Relaxed point defects in Cu2MoO4 (Fddd)

Each is one defect in a periodic cell, named by the atoms that it adds and removes. Nearby atoms may have rearranged, and its site needn't be the most stable one. Unless it was free, the lattice is the bulk crystal's, which may come from another functional.

One interstitial Ni atom (Cu48Mo24NiO96), loosely relaxed in r2SCAN:
169
Lattice="0 -9.26 9.9495 -13.3753 4.63 0 0 -13.8899 -4.9747" pbc="T T T"
Cu -10.028 -10.403 -4.858
Mo -12.263 -8.088 -3.732
O -11.267 -7.088 -2.658
O -8.785 -4.461 -2.66
Cu -1.118 -15.027 -2.559
O -6.783 -11.738 -2.642
O -13.253 -9.081 -2.646
O -4.317 -9.078 -2.64
O -2.31 -7.1 -2.636
Cu -10.035 -5.765 -2.574
Cu -5.549 -10.41 -2.542
Cu -3.347 -12.7 -2.437
Cu -7.829 -8.075 -2.39
Cu -12.244 -3.488 -2.43
O -4.587 -14.008 -2.331
O -11.027 -11.407 -2.321
O -2.098 -11.4 -2.33
O -9.049 -9.41 -2.315
O -0.113 -9.426 -2.333
O -6.575 -6.769 -2.312
Mo -5.557 -15.014 -1.24
Mo -10.039 -10.411 -1.235
Mo -1.106 -10.412 -1.244
Mo -5.563 -5.775 -1.25
Mo -10.033 -1.192 -1.214
O -4.531 -15.974 -0.157
O -6.57 -14.04 -0.158
O -9.048 -11.41 -0.157
O -0.118 -11.409 -0.16
O -2.1 -9.415 -0.166
O -4.572 -6.776 -0.17
O -6.545 -4.775 -0.164
O -0.115 -2.149 -0.176
O -2.099 -0.151 -0.175
O -11.012 -0.149 -0.165
Cu -7.813 -12.728 -0.068
O -11.027 -9.417 -0.149
Cu -12.253 -8.091 -0.053
Cu -3.341 -8.1 -0.069
Cu -7.815 -3.49 -0.051
O -9.087 -2.204 -0.105
Cu -12.248 1.169 -0.069
Cu -10.036 -5.786 0.049
Cu -1.126 -5.784 0.048
Cu -5.567 -1.144 0.044
Cu -10.041 -15.075 0.077
Cu -1.087 -15.041 0.058
Cu -5.553 -10.413 0.061
O -4.331 -2.46 0.149
O -11.258 -13.739 0.177
O -2.315 -13.715 0.155
O -13.229 -11.731 0.164
O -4.313 -11.733 0.157
O -6.798 -9.096 0.165
O -8.801 -7.112 0.156
O -11.282 -4.471 0.169
O -2.351 -4.456 0.154
O -13.272 -2.478 0.151
O -6.814 0.167 0.155
O -8.77 2.186 0.181
Mo -3.321 -12.732 1.235
Mo -7.801 -8.103 1.238
Mo -12.272 -3.461 1.239
Mo -3.343 -3.458 1.233
Mo -12.25 -12.734 1.25
Mo -7.786 1.168 1.252
O -6.769 -16.384 2.33
O -13.255 -13.72 2.328
O -4.306 -13.74 2.31
O -11.256 -11.742 2.335
O -2.339 -11.734 2.323
O -8.778 -9.11 2.323
O -6.814 -7.094 2.315
O -13.255 -4.456 2.333
O -4.329 -4.461 2.315
O -2.351 -2.458 2.309
O -11.29 -2.443 2.309
O -8.785 0.171 2.326
Cu -1.126 -19.661 2.418
Cu -5.538 -15.061 2.409
Cu -10.023 -10.42 2.435
Cu -1.122 -10.4 2.424
Cu -5.555 -5.792 2.376
Cu -10.031 -1.144 2.419
Cu -7.753 -12.777 2.525
Cu -3.345 -8.092 2.542
Cu -3.31 -17.333 2.558
O -2.067 -16.018 2.64
O -9.018 -14.067 2.64
O -6.492 -11.48 2.571
O -4.566 -9.424 2.628
Cu -12.203 -8.101 2.578
O -9.106 -4.674 2.556
Cu -7.831 -3.386 2.56
Cu -12.252 1.154 2.555
O -4.538 -18.653 2.703
O -11.043 -16.02 2.654
O -0.086 -14.023 2.664
O -10.942 -6.813 2.668
O -2.118 -6.766 2.664
O -0.125 -4.783 2.654
O -6.534 -2.131 2.654
Mo -10.023 -15.044 3.726
Mo -1.082 -15.026 3.732
Mo -5.55 -10.461 3.678
Mo -1.122 -5.769 3.738
Mo -10.007 -5.704 3.686
Mo -5.559 -19.597 3.804
O -6.608 -9.51 4.728
O -4.613 -20.706 4.813
O -9.046 -16.047 4.813
O -0.089 -16.018 4.817
O -11.003 -14.031 4.801
O -2.076 -14.038 4.816
O -4.568 -11.43 4.79
O -0.142 -6.766 4.831
O -8.876 -6.598 4.769
O -11.05 -4.775 4.78
O -2.111 -4.76 4.81
O -6.465 -18.579 4.942
Cu -7.749 -17.301 4.945
Cu -12.228 -12.704 4.899
Cu -3.326 -12.736 4.899
Cu -7.718 -8.077 4.868
Cu -12.279 -3.454 4.916
Cu -3.318 -3.418 4.907
Cu -1.113 -19.664 5.038
Cu -5.553 -15.027 5.027
Cu -1.125 -10.412 5.044
Cu -5.598 -5.778 4.998
O -6.702 -4.328 5.038
O -11.274 -18.353 5.142
O -2.346 -18.343 5.141
O -13.255 -16.354 5.135
O -6.811 -13.727 5.117
O -8.802 -11.738 5.131
Cu -10.016 -10.399 5.058
O -13.24 -7.081 5.137
O -4.332 -7.078 5.12
O -8.811 -2.507 5.137
O -4.296 -16.321 5.161
O -2.375 -9.106 5.156
O -11.186 -9.022 5.161
Mo -3.32 -17.34 6.234
Mo -7.796 -12.729 6.203
Mo -12.235 -8.061 6.222
Mo -3.36 -8.08 6.213
Mo -7.778 -3.467 6.216
Ni -7.793 -6.099 6.252
O -6.786 -11.745 7.278
O -13.217 -9.089 7.28
O -4.395 -9.04 7.289
O -11.28 -7.051 7.32
O -2.362 -7.09 7.293
Cu -1.074 -15.038 7.383
Cu -5.576 -10.405 7.373
O -8.835 -4.367 7.387
Cu -3.346 -12.721 7.506
Cu -10.026 -5.745 7.451
Cu -12.261 -3.462 7.522
O -4.573 -14.049 7.607
O -11.022 -11.422 7.629
O -2.111 -11.401 7.618
O -0.119 -9.413 7.613
Cu -7.811 -8.115 7.584
O -8.977 -9.508 7.678
O -6.689 -6.615 7.708
Mo -1.109 -10.41 8.695
Cu -3.356 -8.113 9.87
